Relaxed crystal structures

Ca2Au2O7 (Imma), relaxed in r2SCAN:
{"group": "Imma", "cell": {"a": 7.231, "b": 10.111, "c": 7.463}, "sites": [["Ca", "4a", 0, 0, 0], ["Ca", "4d", 0.25, 0.25, 0.75], ["Au", "4c", 0.25, 0.25, 0.25], ["Au", "4b", 0, 0, 0.5], ["O", "4e", 0, 0.25, 0.1352], ["O", "8h", 0, 0.4026, 0.7338], ["O", "16j", 0.2142, 0.3809, 0.4477]]}

Sr2Au2O7 (Imma), relaxed in r2SCAN:
{"group": "Imma", "cell": {"a": 7.403, "b": 10.339, "c": 7.743}, "sites": [["Sr", "4a", 0, 0, 0], ["Sr", "4d", 0.25, 0.25, 0.75], ["Au", "4c", 0.25, 0.25, 0.25], ["Au", "4b", 0, 0, 0.5], ["O", "4e", 0, 0.25, 0.1404], ["O", "8h", 0, 0.4071, 0.7245], ["O", "16j", 0.2067, 0.3801, 0.4408]]}

Ca2Au2O7 (Fd-3m), relaxed in r2SCAN:
{"group": "Fd-3m", "origin": 2, "cell": {"a": 10.308}, "sites": [["Ca", "16d", 0.5, 0.5, 0.5], ["Au", "16c", 0, 0, 0], ["O", "48f", 0.3325, 0.125, 0.125], ["O", "8b", 0.375, 0.375, 0.375]]}

Cd2Au2O7 (Imma), relaxed in r2SCAN:
{"group": "Imma", "cell": {"a": 7.188, "b": 10.095, "c": 7.344}, "sites": [["Cd", "4a", 0, 0, 0], ["Cd", "4d", 0.25, 0.25, 0.75], ["Au", "4c", 0.25, 0.25, 0.25], ["Au", "4b", 0, 0, 0.5], ["O", "4e", 0, 0.25, 0.1358], ["O", "8h", 0, 0.3993, 0.7377], ["O", "16j", 0.216, 0.3821, 0.4479]]}

Cd2Au2O7 (Fd-3m), relaxed in r2SCAN:
{"group": "Fd-3m", "origin": 2, "cell": {"a": 10.232}, "sites": [["Cd", "16d", 0.5, 0.5, 0.5], ["Au", "16c", 0, 0, 0], ["O", "48f", 0.3332, 0.125, 0.125], ["O", "8b", 0.375, 0.375, 0.375]]}

Cd2Au2O7 (Fd-3m), relaxed in r2SCANh:
{"group": "Fd-3m", "origin": 2, "cell": {"a": 10.189}, "sites": [["Cd", "16d", 0.5, 0.5, 0.5], ["Au", "16c", 0, 0, 0], ["O", "48f", 0.3319, 0.125, 0.125], ["O", "8b", 0.375, 0.375, 0.375]]}

Ag2Ge2O7 (C2/c), relaxed in r2SCAN:
{"group": "C2/c", "cell": {"a": 8.179, "b": 8.236, "c": 10.153, "beta": 115.13}, "sites": [["Ag", "8f", 0.9775, 0.3132, 0.5214], ["Ge", "8f", 0.1654, 0.0202, 0.2097], ["O", "4e", 0, 0.1158, 0.25], ["O", "8f", 0.3739, -0.004, 0.3682], ["O", "8f", 0.176, 0.1187, 0.0616], ["O", "8f", 0.1434, 0.8094, 0.1856]]}

Hg2Au2O7 (Fd-3m), relaxed in r2SCAN:
{"group": "Fd-3m", "origin": 2, "cell": {"a": 10.35}, "sites": [["Hg", "16d", 0.5, 0.5, 0.5], ["Au", "16c", 0, 0, 0], ["O", "48f", 0.3292, 0.125, 0.125], ["O", "8b", 0.375, 0.375, 0.375]]}

Y2Ni2O7 (Imma), relaxed in r2SCAN:
{"group": "Imma", "cell": {"a": 6.92, "b": 9.701, "c": 6.986}, "sites": [["Y", "4a", 0, 0, 0], ["Y", "4d", 0.25, 0.25, 0.75], ["Ni", "4c", 0.25, 0.25, 0.25], ["Ni", "4b", 0, 0, 0.5], ["O", "4e", 0, 0.25, 0.1379], ["O", "8h", 0, 0.3994, 0.7282], ["O", "16j", 0.2098, 0.3818, 0.4415]]}

Y2Ni2O7 (P-1), relaxed in r2SCAN:
{"group": "P-1", "cell": {"a": 4.915, "b": 5.887, "c": 10.557, "alpha": 75.92, "beta": 86.25, "gamma": 81.8}, "sites": [["Y", "2i", 0.0232, 0.1848, 0.1007], ["Y", "2i", 0.0984, 0.6867, 0.5979], ["Ni", "2i", 0.4087, 0.5659, 0.1231], ["Ni", "2i", 0.44, 0.1493, 0.653], ["O", "2i", 0.1779, 0.3954, 0.2272], ["O", "2i", 0.2309, 0.9363, 0.411], ["O", "2i", 0.2351, 0.8648, 0.0575], ["O", "2i", 0.2402, 0.3559, 0.5257], ["O", "2i", 0.2629, 0.9046, 0.7292], ["O", "2i", 0.2731, 0.4699, 0.9779], ["O", "2i", 0.4136, 0.3823, 0.7432]]}

Ni2In2O7 (Imma), relaxed in r2SCAN:
{"group": "Imma", "cell": {"a": 6.735, "b": 9.542, "c": 6.876}, "sites": [["In", "4a", 0, 0, 0], ["In", "4d", 0.25, 0.25, 0.75], ["Ni", "4c", 0.25, 0.25, 0.25], ["Ni", "4b", 0, 0, 0.5], ["O", "4e", 0, 0.25, 0.1447], ["O", "8h", 0, 0.398, 0.7359], ["O", "16j", 0.2131, 0.3822, 0.443]]}

Ni2In2O7 (P-1), relaxed in r2SCAN:
{"group": "P-1", "cell": {"a": 4.999, "b": 5.565, "c": 10.593, "alpha": 80.12, "beta": 82.29, "gamma": 83.64}, "sites": [["In", "2i", -0.0125, 0.2041, 0.0999], ["In", "2i", 0.0176, 0.7223, 0.5911], ["Ni", "2i", 0.3895, 0.5948, 0.1166], ["Ni", "2i", 0.4203, 0.1494, 0.6421], ["O", "2i", 0.1821, 0.3818, 0.2204], ["O", "2i", 0.2555, 0.9393, 0.4384], ["O", "2i", 0.2178, 0.8851, 0.0508], ["O", "2i", 0.2184, 0.3813, 0.5468], ["O", "2i", 0.2315, 0.8942, 0.7173], ["O", "2i", 0.2737, 0.4665, 0.978], ["O", "2i", 0.4526, 0.3373, 0.7567]]}
